Computed properties of Mg2Rh4ZnSi (P4/mmm)

This crystal was derived from Mg2Rh4GaSi (P4/mmm; itself a constructed crystal) by replacing Ga by Zn.

How was it computed?
Our DFT code relaxed the cell in r2SCAN, with our DFT code's soft PAW datasets, plane waves to 500 eV, Gaussian smearing of 0.1 eV. A copy was also relaxed with PBEsol (our DFT code) and the machine-learned potential MACE-MPA-0.

Computing times, on virtual CPUs of a shared AMD EPYC server
Method | k-points | One run
r2SCAN (our DFT code) | 10×10×7 | 66 s on 1 CPU
PBEsol (our DFT code) | 10×10×7 | 37 s on 1 CPU
r2SCAN+rVV10 (VASP) | 10×10×7 | not given
HSE06 (our DFT code) | 8×8×6 | 47 s on 6 CPUs
MACE-MPA-0 | n/a | under 1 s on 1 CPU
PBEsol+DMFT (w2dynamics) | 10×10×8 | not given
One run is the wall time to compute the 8-atom cell from scratch, at fixed geometry with those k-points, plus any analysis of its bands, orbitals and charges, which differs between methods. DMFT's k-points and times are for primitive cells, which can have fewer atoms, and one run covers its bands and all the iterations of its loop.

The resistivity is only the part that phonons cause in a perfect, ordered crystal, by the Boltzmann equation with harmonic phonons and no thermal expansion. In tests, half of 74 compounds measured 1.1 to 2 times r2SCAN's value, or 1.2 to 2.1 times PBEsol's, in part from their defects. A quarter measured more, carbides often several times as much, and a few about a third less than was computed. The mean over directions is the inverse of the mean conductivity, and is near a polycrystal's value.

Where are the atoms?
The crystal is tetragonal (P4/mmm). Its primitive cell in extended XYZ format, in Å:
8
Lattice="4.23 0 0 0 4.23 0 0 0 6.0388" pbc="T T T"
Mg 0 0 0
Mg 2.115 2.115 3.019
Si 2.115 2.115 0
Zn 0 0 3.019
Rh 0 2.115 1.445
Rh 0 2.115 4.594
Rh 2.115 0 1.445
Rh 2.115 0 4.594

What is known of its stability?
At 0 K, r2SCAN finds no imaginary vibration in a supercell of 144 atoms.

What does the calculation predict?
Property | r2SCAN | PBEsol | MACE-MPA-0
Formation energy (eV/atom) | −0.685 | −0.638 | −0.653
Volume per atom (Å³) | 13.51 | 13.40 | 13.97
Resistivity from phonons at 300 K (mean over directions), in μΩ cm | 4.71 | 4.76 | n/a
Bulk modulus (GPa) | n/a | 179 | 157

It has no band gap in r2SCAN, and the states at the Fermi level are mainly Rh d. It has none in HSE06 either. Local-orbital optB88-vdW in the program CP2K has no result, as it failed a test of convergence. Dynamical mean-field theory (PBEsol+DMFT in w2dynamics; U = 4.5 eV and J = 0.67 eV on Rh d) describes the paramagnet at 600 K. Such results depend on U and J. The paramagnet is a Fermi liquid. It has a mass enhancement of 1.1 and no large unscreened d moment.